Relaxed structures from a DFT study of N on O's site in amorphous InGaZnO4 (cooled at 270 K/ps)

They can include metastable forms and reference structures, such as a clean host or a free molecule. Learned potentials proposed many of the starting structures, and made any amorphous part.

A periodic cell (Ga24In24NO95Zn24, charge +1), relaxed in r2SCAN:
168
Lattice="12.8965 0 0 0 12.8965 0 0 0 12.8965" pbc="T T T"
O 0.613 4.633 0.043
In 8.672 0.333 0.117
O 0.584 0.559 0.143
In 0.047 2.556 0.08
O 12.317 7.099 0.109
In 6.297 8.197 0.107
In 0.453 8.918 0.196
O 6.252 2.387 0.372
Zn 5.529 4.349 0.416
Ga 3.133 7.415 0.615
O 6.845 5.818 0.669
O 10.587 9.537 0.726
In 3.473 10.948 0.662
Zn 8.685 9.959 0.804
O 5.279 10.054 1.027
Ga 0.249 11.896 0.957
O 9.904 5.975 1.097
In 11.902 5.327 1.232
Zn 3.413 1.893 1.45
O 8.988 1.965 1.37
O 4.75 7.514 1.402
O 4.41 12.875 1.545
O 11.614 3.282 1.583
O 4.134 3.937 1.64
In 2.198 4.721 1.555
O 7.603 8.613 1.617
O 1.544 2.651 1.675
O 1.788 11.256 1.732
In 6.322 11.733 1.718
O 8.518 11.716 1.683
O 1.824 6.78 1.792
In 7.135 2.349 2.226
O 11.889 11.678 2.213
O 12.878 9.086 2.389
Ga 10.315 2.499 2.53
Zn 6.538 5.955 2.547
Ga 11.146 9.92 2.563
Zn 4.759 8.98 2.755
Zn 9.995 6.829 2.916
O 6.869 0.474 3.052
O 11.883 6.099 3.208
Zn 0.56 7.379 3.172
O 10.583 0.877 3.443
O 6.693 3.933 3.408
O 9.965 8.699 3.392
Zn 1.385 10.312 3.369
O 3.504 1.99 3.524
Zn 7.907 8.495 3.472
O 8.188 6.461 3.553
O 5.349 11.192 3.649
O 2.159 4.484 3.737
O 4.984 5.957 3.704
O 3.098 9.36 3.658
In 8.783 12.397 3.74
In 1.308 2.401 3.751
In 4.723 0.288 3.864
In 4.508 3.905 3.853
O 0.812 0.218 3.966
O 9.674 3.462 3.996
Ga 11.928 12.476 3.984
O 10.596 11.131 4.169
O 6.004 8.588 4.386
O 7.988 10.47 4.4
O 12.354 3.003 4.652
Zn 11.636 4.852 4.69
In 8.179 4.801 4.837
O 1.302 7.619 5.022
Ga 6.263 10.365 5.013
Ga 5.504 6.945 5.147
O 5.568 1.828 5.207
O 0.646 10.408 5.19
O 8.592 0.843 5.42
In 10.459 1.857 5.387
Ga 2.853 8.815 5.36
In 2.268 5.615 5.483
In 9.684 9.746 5.489
O 3.384 12.845 5.563
Ga 1.452 0.065 5.702
O 11.323 8.397 5.811
O 11.813 0.186 5.86
O 10.129 5.435 5.945
O 3.803 7.265 5.86
O 1.572 2.009 6.003
Zn 3.718 1.995 6.001
O 3.813 4.063 5.966
O 6.801 6.027 6.02
Ga 0.156 8.826 5.999
Ga 7.138 1.73 6.149
O 0.227 5.071 6.185
Ga 0.092 3.169 6.507
O 8.82 8.079 6.541
O 7.865 3.455 6.6
O 6.037 11.071 6.65
Ga 10.373 7.106 6.737
O 2.932 9.992 6.798
Zn 4.171 11.564 6.847
O 9.388 11.121 7.042
O 11.147 2.836 7.067
In 11.208 11.96 7.483
O 1.378 12.43 7.464
Zn 6.693 4.818 7.591
O 2.462 5.635 7.649
O 6.76 0.841 7.715
Ga 7.597 7.422 7.748
O 0.783 8.287 7.708
Zn 7.604 11.753 7.665
In 9.657 4.271 7.755
Zn 4.011 7.034 7.823
O 5.803 7.908 7.834
Ga 3.702 4.15 7.919
Ga 1.472 10.576 7.899
O 3.865 2.189 8.019
In 0.415 6.183 8.012
O 12.48 10.488 8.206
O 8.284 5.76 8.306
O 11.306 6.928 8.317
Zn 2.239 1.019 8.45
O 0.498 3.208 8.351
O 5.099 5.2 8.497
O 4.092 12.523 8.689
Ga 5.301 1.082 8.758
O 10.684 0.372 9.02
O 7.726 8.56 9.274
In 12.088 8.708 9.324
In 11.877 2.051 9.405
O 10.25 3.447 9.498
O 3.78 7.721 9.625
Ga 5.775 8.5 9.626
O 2.286 10.422 9.565
O 7.912 11.908 9.568
Ga 1.334 3.961 9.814
O 3.137 4.13 9.819
N 1.016 1.21 10.005
O 0.435 5.498 9.982
Ga 3.898 11.184 9.96
Ga 9.273 0.034 10.152
O 5.412 10.23 10.175
O 5.55 1.647 10.469
Zn 2.359 8.664 10.477
In 4.415 5.917 10.632
O 10.526 9.27 10.593
Ga 8.784 8.618 10.715
O 1.165 2.48 10.914
O 0.553 8.23 10.872
Zn 4.058 2.899 11.004
Zn 6.935 11.155 11.042
O 8.597 1.547 11.126
Ga 9.769 3.047 11.217
O 5.876 7.407 11.159
Zn 6.931 2.851 11.396
O 5.406 4.269 11.41
In 2.011 0.316 11.599
O 11.41 2.358 11.558
Zn 0.821 6.288 11.692
O 9.063 7.116 11.749
O 3.574 11.874 11.666
O 9.896 12.174 11.745
O 8.479 4.1 11.897
Zn 11.004 10.661 11.909
O 7.792 9.636 11.95
O 2.875 6.182 12.15
O 3.443 1.687 12.364
O 12.869 10.796 12.386
Zn 5.212 0.772 12.469
O 6.722 12.434 12.565
Ga 8.492 5.69 12.769
O 2.567 9.042 12.757
Zn 10.494 7.716 12.875

A periodic cell (Ga24In24NO95Zn24, charge +1), relaxed in HSE06:
168
Lattice="12.8965 0 0 0 12.8965 0 0 0 12.8965" pbc="T T T"
In 8.662 0.324 0.122
O 0.542 0.571 0.133
In 0.033 2.565 0.089
O 0.617 4.625 0.071
O 12.352 7.115 0.097
In 6.277 8.228 0.103
O 2.534 9.075 0.122
In 0.469 8.932 0.168
O 6.262 2.413 0.376
Zn 5.522 4.361 0.425
O 6.867 5.8 0.659
Ga 3.118 7.409 0.66
O 10.584 9.539 0.731
In 3.456 10.954 0.715
Zn 8.679 9.95 0.82
Ga 0.264 11.919 0.997
O 9.927 5.992 1.07
O 5.274 10.072 1.057
In 11.909 5.337 1.223
O 8.983 1.953 1.359
O 4.766 7.503 1.384
Zn 3.401 1.883 1.465
O 4.43 0 1.554
O 11.589 3.294 1.565
O 4.112 3.931 1.636
In 2.181 4.689 1.594
O 7.603 8.582 1.602
O 1.528 2.634 1.701
In 6.311 11.75 1.729
O 8.496 11.712 1.69
O 1.838 6.717 1.831
O 1.814 11.386 1.808
In 7.146 2.353 2.222
O 11.899 11.681 2.24
O 12.891 9.097 2.392
Ga 10.307 2.495 2.517
Zn 6.559 5.969 2.532
Ga 11.163 9.92 2.566
Zn 4.756 8.948 2.752
Zn 10.001 6.83 2.909
O 6.887 0.489 3.042
O 11.882 6.091 3.193
Zn 0.567 7.38 3.169
O 10.566 0.875 3.434
O 6.679 3.925 3.39
O 9.974 8.704 3.389
Zn 1.402 10.299 3.365
O 3.519 1.999 3.547
O 8.204 6.448 3.547
Zn 7.916 8.493 3.46
O 4.986 5.963 3.673
O 3.108 9.343 3.663
O 5.367 11.232 3.673
In 8.78 12.387 3.742
In 1.308 2.412 3.769
In 4.503 3.927 3.838
O 2.166 4.466 3.766
In 4.752 0.313 3.88
O 0.795 0.232 4.009
O 9.636 3.434 3.979
Ga 11.909 12.497 3.998
O 10.603 11.126 4.177
O 6.015 8.591 4.375
O 8.002 10.466 4.407
O 12.344 3.002 4.638
Zn 11.641 4.853 4.689
In 8.164 4.786 4.818
O 1.307 7.573 5.037
Ga 6.274 10.364 5.008
Ga 5.499 6.945 5.117
O 5.596 1.811 5.219
O 0.748 10.303 5.253
O 8.592 0.822 5.425
In 10.434 1.859 5.37
Ga 2.826 8.824 5.364
In 2.269 5.604 5.498
In 9.699 9.739 5.487
O 3.412 12.87 5.585
Ga 1.508 0.133 5.701
O 3.808 7.269 5.85
O 11.323 8.374 5.816
O 11.753 0.191 5.862
O 10.118 5.421 5.935
Zn 3.754 2.021 6
O 1.575 2.056 5.991
O 3.847 4.073 5.96
O 6.778 5.991 5.966
Ga 0.158 8.755 6.038
Ga 7.152 1.714 6.169
O 0.214 5.059 6.191
Ga 0.064 3.165 6.504
O 8.826 8.08 6.543
O 7.872 3.445 6.595
Ga 10.36 7.084 6.727
O 6.053 11.054 6.651
O 2.959 9.997 6.805
Zn 4.201 11.567 6.865
O 11.123 2.841 7.031
O 9.4 11.091 7.05
O 1.358 12.484 7.444
In 11.193 11.96 7.478
Zn 6.694 4.85 7.562
O 2.446 5.592 7.639
O 6.751 0.835 7.73
In 9.639 4.245 7.734
Zn 7.615 11.731 7.679
Zn 4.087 6.964 7.781
Ga 7.639 7.451 7.789
O 5.847 7.896 7.844
O 0.785 8.212 7.751
Ga 1.463 10.641 7.799
Ga 3.702 4.14 7.922
O 3.868 2.188 8.023
In 0.387 6.135 8.016
O 12.48 10.453 8.108
O 8.299 5.764 8.274
O 11.294 6.927 8.307
O 0.45 3.209 8.359
Zn 2.259 1.009 8.49
O 5.098 5.19 8.491
O 4.081 12.527 8.724
Ga 5.298 1.081 8.776
O 10.714 0.345 9.044
O 7.734 8.58 9.302
In 12.055 8.709 9.29
In 11.884 2.033 9.429
O 10.228 3.399 9.461
O 2.257 10.433 9.474
O 3.79 7.681 9.558
Ga 5.775 8.51 9.622
O 7.93 11.909 9.581
Ga 1.333 3.953 9.802
O 3.131 4.127 9.816
N 1.032 1.243 10.042
O 0.451 5.497 9.986
Zn 2.222 8.566 10.049
Ga 3.851 11.165 9.977
Ga 9.286 0.033 10.169
O 5.386 10.237 10.159
O 5.553 1.669 10.474
In 4.396 5.935 10.649
O 10.533 9.304 10.577
Ga 8.796 8.649 10.734
O 0.546 8.26 10.827
O 1.172 2.487 10.913
Zn 4.05 2.903 11.017
Zn 6.919 11.161 11.038
O 8.609 1.544 11.135
Ga 9.764 3.048 11.191
O 5.84 7.438 11.162
Zn 6.929 2.882 11.399
O 5.374 4.293 11.421
O 11.421 2.409 11.543
In 1.991 0.31 11.627
Zn 0.845 6.293 11.697
O 9.084 7.134 11.738
O 3.482 11.812 11.684
O 9.9 12.184 11.765
O 8.492 4.124 11.86
Zn 11.017 10.675 11.928
O 7.781 9.648 11.957
O 2.864 6.245 12.135
O 3.437 1.666 12.366
O 12.876 10.815 12.432
Zn 5.227 0.804 12.497
O 6.718 12.442 12.573
Ga 8.504 5.706 12.749
Zn 10.517 7.718 12.875

A periodic cell (Ga24In24NO95Zn24, net moment 1 μB), relaxed in r2SCAN:
168
Lattice="12.8965 0 0 0 12.8965 0 0 0 12.8965" pbc="T T T"
Zn 10.445 7.74 0.009
In 8.686 0.39 0.112
O 0.633 0.588 0.111
O 0.597 4.678 0.144
O 12.266 7.114 0.072
In 6.269 8.178 0.059
In 0.411 8.916 0.132
In 12.894 2.578 0.207
O 6.2 2.427 0.353
Zn 5.469 4.407 0.419
Ga 3.09 7.431 0.542
In 3.422 11.033 0.526
O 6.85 5.84 0.687
O 10.509 9.557 0.749
Zn 8.614 9.974 0.822
O 5.22 10.109 0.857
Ga 0.212 11.928 0.871
O 9.876 6.018 1.149
In 11.884 5.394 1.269
O 4.71 7.525 1.313
O 8.928 2.012 1.394
O 4.365 0.011 1.528
Zn 3.371 1.893 1.475
O 1.753 11.274 1.637
In 6.295 11.731 1.648
O 11.571 3.363 1.659
O 4.093 3.966 1.655
In 2.143 4.72 1.653
O 7.433 8.733 1.677
O 8.512 11.756 1.659
O 1.505 2.635 1.79
O 1.805 6.801 1.765
In 7.044 2.33 2.215
O 11.889 11.723 2.184
O 12.832 9.083 2.364
Ga 10.258 2.545 2.551
Zn 6.639 5.894 2.573
Zn 4.856 9.023 2.633
Ga 11.118 9.968 2.559
O 6.816 0.445 3.022
Zn 10.028 6.816 3.016
Zn 0.571 7.395 3.195
Zn 1.386 10.224 3.186
O 11.91 6.115 3.261
O 10.522 0.928 3.446
O 6.7 3.901 3.443
O 9.979 8.703 3.438
O 3.071 9.249 3.392
Zn 7.916 8.478 3.486
O 5.349 11.09 3.542
O 3.521 1.981 3.571
O 8.216 6.455 3.613
O 5.088 5.975 3.69
In 8.742 12.433 3.726
In 4.688 0.198 3.838
In 4.508 3.958 3.825
O 2.188 4.495 3.793
In 1.33 2.32 3.874
O 9.706 3.525 4.032
Ga 11.852 12.572 3.976
O 0.763 0.179 4.063
O 10.601 11.153 4.139
O 5.998 8.561 4.401
O 7.987 10.487 4.365
O 12.362 2.963 4.709
Zn 11.643 4.802 4.711
In 8.227 4.81 4.946
O 1.296 7.688 5.042
Ga 6.256 10.342 4.972
Ga 2.977 8.7 5.089
O 0.855 10.476 5.144
O 5.527 1.629 5.232
Ga 5.555 6.901 5.191
O 8.559 0.859 5.401
O 3.363 12.546 5.446
In 10.378 1.958 5.469
In 9.673 9.808 5.49
Ga 1.542 12.212 5.519
In 2.311 5.556 5.561
O 3.808 7.147 5.771
O 11.603 0.231 5.881
Zn 3.765 2.076 5.918
O 10.185 5.539 5.892
O 1.7 2.248 6.023
O 3.987 4.12 5.955
O 11.443 8.643 5.958
O 6.88 6.098 6.141
Ga 0.342 8.95 6.136
Ga 7.098 1.712 6.16
O 0.248 5.05 6.268
O 7.786 3.419 6.516
O 8.882 8.112 6.532
Ga 0.081 3.164 6.571
Ga 10.477 7.206 6.626
O 3.273 9.623 6.635
O 6.037 11.089 6.58
Zn 4.132 11.379 6.882
O 9.264 11.137 7.045
O 11.13 3.064 7.071
O 1.366 12.476 7.345
In 10.998 12.066 7.525
Zn 3.818 7.957 7.632
Zn 6.832 4.681 7.675
O 2.499 5.6 7.67
Ga 7.6 7.361 7.662
Zn 7.492 11.779 7.665
O 6.758 0.874 7.762
Zn 1.996 1.345 7.819
O 5.813 7.963 7.798
O 0.692 8.263 7.828
Ga 3.788 4.211 7.914
O 3.829 2.192 7.973
In 10.116 4.644 8.075
In 0.511 6.189 8.053
O 8.376 5.734 8.338
O 11.26 6.73 8.263
O 0.639 2.728 8.438
O 12.271 10.616 8.405
O 5.27 4.972 8.639
O 4.172 12.422 8.612
Ga 5.223 1.069 8.722
Ga 0.972 11.438 8.845
O 10.538 0.498 9.047
O 7.744 8.505 9.234
In 12.041 8.669 9.32
O 3.757 7.779 9.536
Ga 5.814 8.509 9.597
O 2.308 10.41 9.563
O 7.814 11.879 9.566
O 10.634 3.503 9.726
O 3.088 4.106 9.804
N 0.644 0.103 9.891
In 12.03 1.778 9.879
Ga 1.299 3.825 9.87
O 0.38 5.372 9.945
Ga 3.898 11.238 9.986
Ga 9.122 0.072 10.13
O 5.365 10.198 10.242
O 5.495 1.653 10.443
In 4.411 5.936 10.47
Zn 2.347 8.648 10.485
O 10.498 9.199 10.607
Ga 8.749 8.571 10.703
O 0.527 8.178 10.834
Zn 4.11 2.981 10.973
O 8.509 1.597 11.092
O 0.883 2.578 11.117
O 5.866 7.393 11.101
Zn 6.89 11.144 11.081
Ga 9.782 3.016 11.272
In 1.976 0.682 11.445
Zn 6.896 2.902 11.383
O 5.414 4.349 11.425
O 3.549 12.094 11.604
Zn 0.804 6.225 11.655
O 9.773 12.15 11.693
O 9.035 7.101 11.773
O 11.191 2.046 11.907
O 8.492 4.114 11.886
O 7.771 9.601 11.946
Zn 10.895 10.657 11.89
O 2.84 6.281 12.002
O 12.76 10.783 12.344
Zn 5.162 0.8 12.4
O 3.429 1.848 12.377
O 6.715 12.488 12.547
O 2.513 9.076 12.689
Ga 8.495 5.673 12.796

A periodic cell (Ga24In24NO95Zn24, net moment 1 μB), relaxed in HSE06:
168
Lattice="12.8965 0 0 0 12.8965 0 0 0 12.8965" pbc="T T T"
Zn 10.456 7.734 0.011
In 8.667 0.381 0.121
O 0.617 0.59 0.122
O 12.281 7.109 0.069
In 6.263 8.185 0.06
In 0.408 8.913 0.114
In 12.891 2.576 0.208
O 0.594 4.667 0.164
O 6.201 2.442 0.358
Zn 5.463 4.413 0.419
Ga 3.079 7.424 0.529
In 3.423 11.028 0.526
O 6.862 5.823 0.689
O 10.497 9.552 0.757
Zn 8.601 9.967 0.841
O 5.218 10.125 0.876
Ga 0.22 11.927 0.889
O 9.885 6.021 1.138
In 11.875 5.383 1.259
O 4.701 7.536 1.284
O 8.919 1.989 1.404
O 4.365 0.024 1.543
Zn 3.364 1.895 1.481
O 11.546 3.357 1.633
O 4.072 3.972 1.65
O 1.773 11.296 1.641
In 2.126 4.706 1.675
O 7.428 8.703 1.675
In 6.276 11.754 1.659
O 8.484 11.753 1.666
O 1.494 2.631 1.813
O 1.82 6.776 1.76
In 7.043 2.329 2.213
O 11.912 11.708 2.208
O 12.84 9.076 2.349
Ga 10.255 2.535 2.55
Zn 6.67 5.881 2.576
Zn 4.857 9.01 2.631
Ga 11.127 9.961 2.56
O 6.82 0.457 3.019
Zn 10.037 6.814 3.014
O 11.916 6.099 3.241
Zn 0.577 7.383 3.176
Zn 1.399 10.211 3.17
O 10.521 0.921 3.445
O 6.684 3.888 3.435
O 9.985 8.702 3.436
O 3.079 9.241 3.401
Zn 7.923 8.476 3.487
O 3.53 1.997 3.594
O 8.233 6.44 3.621
O 5.362 11.112 3.553
O 5.104 5.982 3.678
In 8.736 12.432 3.726
In 4.685 0.203 3.848
In 4.496 3.986 3.805
O 2.197 4.503 3.804
In 1.333 2.309 3.891
O 9.696 3.51 4.029
Ga 11.844 12.569 3.991
O 0.749 0.181 4.096
O 10.592 11.151 4.135
O 6.003 8.566 4.398
O 7.996 10.488 4.373
O 12.367 2.962 4.705
Zn 11.645 4.803 4.717
In 8.23 4.803 4.949
O 1.297 7.681 5.035
Ga 6.264 10.346 4.968
Ga 2.971 8.692 5.093
O 0.862 10.457 5.142
Ga 5.556 6.904 5.179
O 5.53 1.579 5.254
O 8.563 0.863 5.392
O 3.357 12.519 5.429
In 10.377 1.955 5.461
In 9.676 9.818 5.495
Ga 1.547 12.187 5.521
In 2.318 5.546 5.57
O 3.81 7.141 5.768
O 11.574 0.226 5.893
Zn 3.787 2.113 5.904
O 4.009 4.136 5.947
O 10.179 5.55 5.88
O 1.703 2.284 6.023
O 11.434 8.643 5.956
O 6.883 6.114 6.131
Ga 0.332 8.933 6.118
Ga 7.103 1.703 6.161
O 0.244 5.056 6.269
O 7.755 3.423 6.495
O 8.887 8.128 6.542
Ga 0.072 3.175 6.567
Ga 10.47 7.207 6.625
O 3.282 9.623 6.625
O 6.05 11.073 6.582
Zn 4.149 11.387 6.874
O 11.115 3.088 7.041
O 9.28 11.137 7.048
O 1.367 12.478 7.342
In 10.994 12.07 7.54
Zn 3.854 7.988 7.624
Zn 6.823 4.702 7.658
O 2.475 5.563 7.662
Ga 7.611 7.37 7.665
Zn 7.499 11.776 7.675
O 6.765 0.879 7.77
Zn 1.996 1.358 7.788
O 5.832 7.969 7.816
O 0.662 8.253 7.816
Ga 3.787 4.208 7.917
O 3.836 2.194 7.962
In 0.505 6.187 8.05
In 10.122 4.653 8.073
O 8.384 5.734 8.315
O 11.258 6.723 8.254
O 0.621 2.719 8.435
O 12.271 10.631 8.421
O 5.262 4.973 8.64
O 4.187 12.422 8.62
Ga 5.227 1.073 8.72
Ga 0.977 11.45 8.842
O 10.555 0.485 9.072
O 7.75 8.493 9.251
In 12.041 8.682 9.314
O 3.759 7.773 9.525
Ga 5.825 8.512 9.61
O 2.309 10.419 9.559
O 7.832 11.883 9.579
O 10.623 3.491 9.701
O 3.081 4.096 9.797
N 0.648 0.104 9.907
In 12.037 1.776 9.888
Ga 1.296 3.813 9.858
O 0.386 5.364 9.932
Ga 3.896 11.243 9.989
Ga 9.133 0.075 10.151
O 5.362 10.202 10.244
O 5.495 1.665 10.438
In 4.41 5.943 10.461
Zn 2.341 8.643 10.465
O 10.502 9.203 10.6
Ga 8.757 8.572 10.713
O 0.517 8.189 10.82
Zn 4.107 2.986 10.976
O 8.516 1.596 11.106
O 0.889 2.575 11.117
O 5.851 7.403 11.112
Zn 6.895 11.143 11.084
Ga 9.782 3.015 11.253
Zn 6.896 2.918 11.385
O 5.396 4.364 11.427
In 1.964 0.676 11.469
Zn 0.801 6.217 11.646
O 3.52 12.078 11.61
O 9.772 12.16 11.717
O 9.045 7.101 11.771
O 11.206 2.074 11.885
O 8.505 4.121 11.871
Zn 10.888 10.656 11.902
O 2.829 6.309 11.968
O 7.771 9.595 11.951
Zn 5.168 0.82 12.402
O 3.423 1.837 12.373
O 12.75 10.78 12.374
O 6.706 12.491 12.557
O 2.496 9.077 12.708
Ga 8.498 5.675 12.788

A periodic cell (Ga24In24NO95Zn24, charge -1), relaxed in r2SCAN:
168
Lattice="12.8965 0 0 0 12.8965 0 0 0 12.8965" pbc="T T T"
In 8.687 0.392 0.09
O 0.67 0.603 0.117
O 12.277 7.13 0.086
In 6.277 8.176 0.057
In 0.421 8.939 0.135
In 0.003 2.585 0.215
O 0.617 4.702 0.185
O 6.204 2.411 0.335
Zn 5.45 4.384 0.419
In 3.425 11.043 0.51
Ga 3.107 7.431 0.574
O 6.852 5.812 0.693
O 10.505 9.554 0.747
Zn 8.618 9.986 0.805
O 5.223 10.104 0.838
Ga 0.215 11.951 0.863
O 9.882 6.021 1.149
In 11.891 5.402 1.278
O 4.736 7.518 1.336
O 8.925 1.999 1.388
Zn 3.336 1.884 1.465
O 4.368 12.887 1.517
O 11.547 3.372 1.637
O 1.748 11.258 1.617
In 6.295 11.73 1.628
O 4.11 3.947 1.689
In 2.161 4.709 1.696
O 7.44 8.749 1.669
O 8.508 11.766 1.651
O 1.481 2.641 1.813
O 1.834 6.795 1.8
In 7.041 2.323 2.195
O 11.884 11.722 2.168
O 12.826 9.071 2.354
Ga 10.253 2.545 2.544
Zn 6.606 5.853 2.575
Zn 4.869 9.046 2.624
Ga 11.117 9.964 2.551
O 6.798 0.443 3.021
Zn 10.021 6.807 3.019
Zn 0.571 7.39 3.196
Zn 1.394 10.202 3.157
O 11.908 6.12 3.266
O 10.515 0.927 3.437
O 6.717 3.873 3.449
O 9.98 8.695 3.443
O 3.082 9.235 3.381
O 3.488 1.942 3.535
Zn 7.92 8.471 3.474
O 5.356 11.074 3.522
O 8.198 6.447 3.595
O 5.079 5.903 3.72
In 8.734 12.435 3.719
In 4.685 0.196 3.819
O 2.186 4.461 3.82
In 1.325 2.303 3.906
In 4.53 3.861 3.892
O 0.757 0.159 4.031
O 9.703 3.525 4.021
Ga 11.845 12.569 3.965
O 10.595 11.148 4.121
O 6.008 8.548 4.392
O 7.987 10.488 4.362
O 12.359 2.965 4.711
Zn 11.656 4.805 4.721
In 8.237 4.814 4.943
O 1.303 7.672 5.04
Ga 6.254 10.335 4.964
Ga 2.982 8.688 5.08
O 0.861 10.437 5.082
O 5.463 1.699 5.213
Ga 5.56 6.888 5.176
O 8.522 0.879 5.373
O 3.386 12.536 5.414
In 10.363 1.958 5.463
In 9.671 9.82 5.494
Ga 1.555 12.183 5.47
In 2.324 5.545 5.566
O 3.817 7.134 5.755
O 11.572 0.226 5.863
O 10.182 5.561 5.865
Zn 3.669 1.968 6.012
O 3.93 4.064 5.987
O 11.444 8.664 5.975
Ga 7.055 1.736 6.128
O 1.645 2.149 6.082
O 6.887 6.104 6.141
Ga 0.354 8.947 6.116
O 0.257 5.067 6.248
O 7.761 3.428 6.499
O 8.883 8.123 6.54
Ga 0.084 3.175 6.585
Ga 10.48 7.214 6.625
O 3.288 9.593 6.63
O 6.034 11.095 6.563
Zn 4.108 11.364 6.882
O 11.103 3.086 7.04
O 9.28 11.166 7.037
O 1.374 12.327 7.251
In 11.037 12.066 7.535
Zn 3.81 7.904 7.63
Zn 7.489 11.81 7.639
O 6.725 0.89 7.727
Zn 6.821 4.68 7.672
O 2.518 5.645 7.679
Ga 7.599 7.356 7.661
O 5.81 7.947 7.805
O 0.675 8.278 7.823
Ga 3.76 4.183 7.934
O 3.78 2.172 8.021
In 0.512 6.19 8.045
Zn 1.833 1.248 8.059
In 10.135 4.651 8.093
O 8.377 5.725 8.333
O 11.26 6.713 8.253
O 0.584 2.946 8.434
O 12.261 10.677 8.547
O 5.257 4.957 8.633
O 4.227 12.386 8.6
Ga 5.2 1.075 8.717
Ga 0.987 11.536 8.897
O 10.573 0.508 9.051
O 7.745 8.499 9.233
In 12.075 8.7 9.342
O 3.763 7.785 9.545
O 7.824 11.899 9.541
Ga 5.806 8.505 9.598
O 2.302 10.438 9.604
N 0.901 0.35 9.664
O 10.668 3.504 9.733
O 3.081 4.141 9.827
In 12.116 1.76 9.881
Ga 1.276 3.9 9.902
O 0.405 5.478 9.98
Ga 3.906 11.245 9.992
Ga 9.148 0.074 10.113
O 5.37 10.191 10.252
O 5.496 1.658 10.437
In 4.408 5.932 10.474
Zn 2.36 8.673 10.489
O 10.506 9.158 10.634
Ga 8.746 8.555 10.703
O 0.544 8.221 10.865
Zn 4.101 2.982 10.97
O 8.52 1.593 11.076
O 5.873 7.385 11.103
Zn 6.904 11.149 11.055
O 0.875 2.665 11.159
Ga 9.812 2.997 11.262
In 1.969 0.705 11.396
Zn 6.904 2.898 11.377
O 5.421 4.345 11.426
O 3.591 12.119 11.608
Zn 0.831 6.254 11.704
O 9.759 12.128 11.679
O 9.017 7.092 11.785
O 11.201 2.009 11.908
O 8.517 4.097 11.888
O 7.775 9.603 11.934
Zn 10.903 10.653 11.879
O 2.865 6.288 12.031
O 12.755 10.797 12.345
Zn 5.144 0.783 12.376
O 3.423 1.855 12.379
O 6.72 12.486 12.529
O 2.529 9.073 12.714
Ga 8.498 5.652 12.806
Zn 10.453 7.738 12.885
